Relaxed structures: F-43m ScPdSb(100) on P4/nmm LaOCl(001)

4 cells of ScPdSb(100) on 5 of LaOCl(001), with [01-1] along [120]; the film is strained by +2.4% and +2.4% in the plane and −2.3% along its normal. The learned potential PET-MAD placed the film on the substrate, for up to three pairs of terminations. DFT then relaxed up to 6 Å on each side of the interface, with the rest of the substrate held and the rest of the film rigid, and the same atoms of each slab alone.

The interface (30 Cl, 30 La, 30 O, 28 Pd, 28 Sb and 28 Sc atoms), relaxed in r2SCAN+rVV10:
174
Lattice="4.0991 8.1982 0 -8.1982 4.0991 0 0 0 56" pbc="T T F"
Cl -6.151 4.102 7.317
Cl -2.051 4.102 7.317
Cl 2.048 4.102 7.317
Cl -2.051 8.201 7.317
Cl 2.048 8.201 7.317
La -4.096 2.049 8.73
La 0.003 2.049 8.73
La -4.096 6.148 8.73
La 0.003 6.148 8.73
La -4.096 10.247 8.73
O -2.045 2.05 9.942
O -8.193 4.1 9.945
O -4.094 4.1 9.945
O 0.005 4.1 9.945
O -6.144 6.149 9.942
O -2.045 6.149 9.942
O 2.054 6.149 9.942
O -4.094 8.199 9.945
O 0.005 8.199 9.945
O -2.045 10.248 9.942
La -6.146 4.101 11.152
La -2.047 4.101 11.152
La -6.146 8.2 11.152
La -2.047 8.2 11.152
La 2.052 8.2 11.152
Cl -4.099 2.05 12.505
Cl 0 2.05 12.505
Cl -4.099 6.149 12.505
Cl 0 6.149 12.505
Cl -4.099 10.248 12.505
Cl -6.149 4.099 14.308
Cl -2.05 4.099 14.308
Cl 2.05 4.099 14.308
Cl -2.05 8.198 14.308
Cl 2.05 8.198 14.308
La -4.099 2.05 15.639
La 0 2.05 15.639
La -4.099 6.149 15.639
La 0 6.149 15.639
La -4.099 10.248 15.639
O 0 0 16.851
O -2.05 2.05 16.851
O -4.099 4.099 16.851
O 0 4.099 16.851
O -6.149 6.149 16.851
O -2.05 6.149 16.851
O 2.05 6.149 16.851
O -4.099 8.198 16.851
O 0 8.198 16.851
O -2.05 10.248 16.851
La -6.149 4.099 18.063
La -2.05 4.099 18.063
La 2.05 4.099 18.063
La -2.05 8.198 18.063
La 2.05 8.198 18.063
Cl -4.099 2.05 19.394
Cl 0 2.05 19.394
Cl -4.099 6.149 19.394
Cl 0 6.149 19.394
Cl -4.099 10.248 19.394
Cl -6.149 4.099 21.197
Cl -2.05 4.099 21.197
Cl 2.05 4.099 21.197
Cl -2.05 8.198 21.197
Cl 2.05 8.198 21.197
La 0.024 2.021 22.521
La -4.133 2.074 22.544
La -4.12 6.114 22.545
La 0.012 6.152 22.505
La -4.088 10.263 22.538
O 0.037 4.061 23.639
O -2.068 6.118 23.665
O 2.078 6.173 23.675
O -0.032 8.24 23.721
O 0.007 0.032 23.778
O -2.062 2.038 23.771
O -4.119 4.067 23.829
O -6.114 6.136 23.81
O -4.099 8.181 23.798
O -2.089 10.26 23.782
La -1.959 4.071 24.904
La -2.054 8.142 24.923
La 2.049 4.142 24.952
La 2.005 8.201 24.961
La -6.195 4.109 25.051
Cl 0.032 6.074 25.961
Cl 0.157 2.333 26.409
Cl -4.42 10.568 26.442
Cl -3.479 5.855 26.549
Cl -0.747 10.096 26.645
Pd -5.588 6.463 27.973
Pd 0.951 8.365 28.112
Sb -2.221 2.394 29.141
Sb -6.419 4.229 29.176
Sc -3.275 5.349 29.217
Sc 3.038 7.261 29.2
Sb -4.317 8.452 29.2
Sc -1.372 9.485 29.24
Sc 0.607 3.38 29.251
Sb -0.303 6.304 29.262
Pd -4.324 3.281 30.742
Pd -0.243 1.233 30.763
Pd 1.817 5.33 30.8
Pd -2.321 7.393 30.805
Sc -2.288 2.255 32.276
Sb 0.778 3.279 32.303
Sc -6.394 4.311 32.279
Sb -3.324 5.322 32.299
Sc -0.241 6.36 32.31
Sb 2.834 7.392 32.289
Sc -4.357 8.406 32.307
Sb -1.266 9.442 32.296
Pd -1.27 4.308 33.835
Pd -5.369 6.357 33.835
Pd 0.779 8.407 33.835
Pd -3.32 10.457 33.835
Sb -2.295 2.258 35.381
Sc 0.779 3.283 35.381
Sb -6.394 4.308 35.381
Sc -3.32 5.333 35.381
Sb -0.245 6.357 35.381
Sc 2.829 7.382 35.381
Sb -4.344 8.407 35.381
Sc -1.27 9.432 35.381
Pd -0.245 1.234 36.926
Pd -4.344 3.283 36.926
Pd 1.804 5.333 36.926
Pd -2.295 7.382 36.926
Sc -2.295 2.258 38.472
Sb 0.779 3.283 38.472
Sc -6.394 4.308 38.472
Sb -3.32 5.333 38.472
Sc -0.245 6.357 38.472
Sb 2.829 7.382 38.472
Sc -4.344 8.407 38.472
Sb -1.27 9.432 38.472
Pd -1.27 4.308 40.017
Pd -5.369 6.357 40.017
Pd 0.779 8.407 40.017
Pd -3.32 10.457 40.017
Sb -2.295 2.258 41.563
Sc 0.779 3.283 41.563
Sb -6.394 4.308 41.563
Sc -3.32 5.333 41.563
Sb -0.245 6.357 41.563
Sc 2.829 7.382 41.563
Sb -4.344 8.407 41.563
Sc -1.27 9.432 41.563
Pd -0.245 1.234 43.109
Pd -4.344 3.283 43.109
Pd 1.804 5.333 43.109
Pd -2.295 7.382 43.109
Sb 0.782 3.283 44.619
Sb -3.315 5.335 44.621
Sb 2.833 7.385 44.621
Sb -1.267 9.431 44.619
Sc -2.295 2.262 44.659
Sc -6.389 4.31 44.659
Sc -0.24 6.359 44.659
Sc -4.345 8.411 44.659
Pd -1.268 4.311 46.148
Pd -5.366 6.361 46.149
Pd 0.782 8.411 46.149
Pd -3.317 10.46 46.148
Sc 0.84 3.396 47.623
Sc -3.362 5.232 47.629
Sc 2.786 7.281 47.629
Sc -1.21 9.545 47.623
Sb -2.417 2.328 47.806
Sb -6.249 4.244 47.805
Sb -0.1 6.294 47.805
Sb -4.466 8.476 47.806
Pd -0.236 1.242 48.726
Pd -2.286 7.39 48.726

The strained slab of F-43m ScPdSb(100) alone (28 Pd, 28 Sb and 28 Sc atoms), relaxed in r2SCAN+rVV10:
84
Lattice="4.0991 8.1982 0 -8.1982 4.0991 0 0 0 33.6" pbc="T T F"
Pd -5.371 6.344 6.456
Pd 0.777 8.393 6.457
Sb -2.234 2.374 7.451
Sb -6.462 4.165 7.451
Sb -0.314 6.215 7.451
Sb -4.283 8.523 7.451
Sc 0.713 3.3 7.625
Sc -3.261 5.287 7.625
Sc 2.888 7.336 7.625
Sc -1.336 9.449 7.625
Pd -0.249 1.219 9.122
Pd -4.348 3.269 9.122
Pd 1.801 5.318 9.122
Pd -2.298 7.368 9.122
Sc -2.297 2.245 10.602
Sb 0.781 3.267 10.642
Sc -6.397 4.294 10.602
Sb -3.326 5.32 10.642
Sc -0.248 6.343 10.603
Sb 2.823 7.37 10.642
Sc -4.347 8.394 10.602
Sb -1.269 9.416 10.642
Pd -1.272 4.294 12.162
Pd -5.371 6.344 12.162
Pd 0.778 8.393 12.162
Pd -3.321 10.443 12.162
Sb -2.296 2.245 13.708
Sc 0.778 3.27 13.708
Sb -6.395 4.294 13.708
Sc -3.321 5.319 13.708
Sb -0.247 6.344 13.708
Sc 2.828 7.369 13.708
Sb -4.346 8.393 13.708
Sc -1.272 9.418 13.708
Pd -0.247 1.22 15.253
Pd -4.346 3.27 15.253
Pd 1.803 5.319 15.253
Pd -2.296 7.369 15.253
Sc -2.296 2.245 16.799
Sb 0.778 3.27 16.799
Sc -6.395 4.294 16.799
Sb -3.321 5.319 16.799
Sc -0.247 6.344 16.799
Sb 2.828 7.369 16.799
Sc -4.346 8.393 16.799
Sb -1.272 9.418 16.799
Pd -1.272 4.294 18.345
Pd -5.371 6.344 18.345
Pd 0.778 8.393 18.345
Pd -3.321 10.443 18.345
Sb -2.296 2.245 19.89
Sc 0.778 3.27 19.89
Sb -6.395 4.294 19.89
Sc -3.321 5.319 19.89
Sb -0.247 6.344 19.89
Sc 2.828 7.369 19.89
Sb -4.346 8.393 19.89
Sc -1.272 9.418 19.89
Pd -0.247 1.22 21.436
Pd -4.346 3.27 21.436
Pd 1.803 5.319 21.436
Pd -2.296 7.369 21.436
Sb 0.781 3.269 22.947
Sb -3.317 5.322 22.948
Sb 2.832 7.371 22.948
Sb -1.269 9.418 22.947
Sc -2.296 2.249 22.986
Sc -6.39 4.296 22.986
Sc -0.242 6.346 22.986
Sc -4.346 8.397 22.986
Pd -1.269 4.298 24.475
Pd -5.368 6.348 24.477
Pd 0.781 8.397 24.477
Pd -3.319 10.446 24.475
Sc 0.838 3.382 25.95
Sc -3.364 5.218 25.956
Sc 2.785 7.268 25.956
Sc -1.211 9.531 25.95
Sb -2.418 2.314 26.133
Sb -6.25 4.23 26.132
Sb -0.102 6.28 26.132
Sb -4.468 8.463 26.133
Pd -0.238 1.228 27.053
Pd -2.287 7.377 27.053
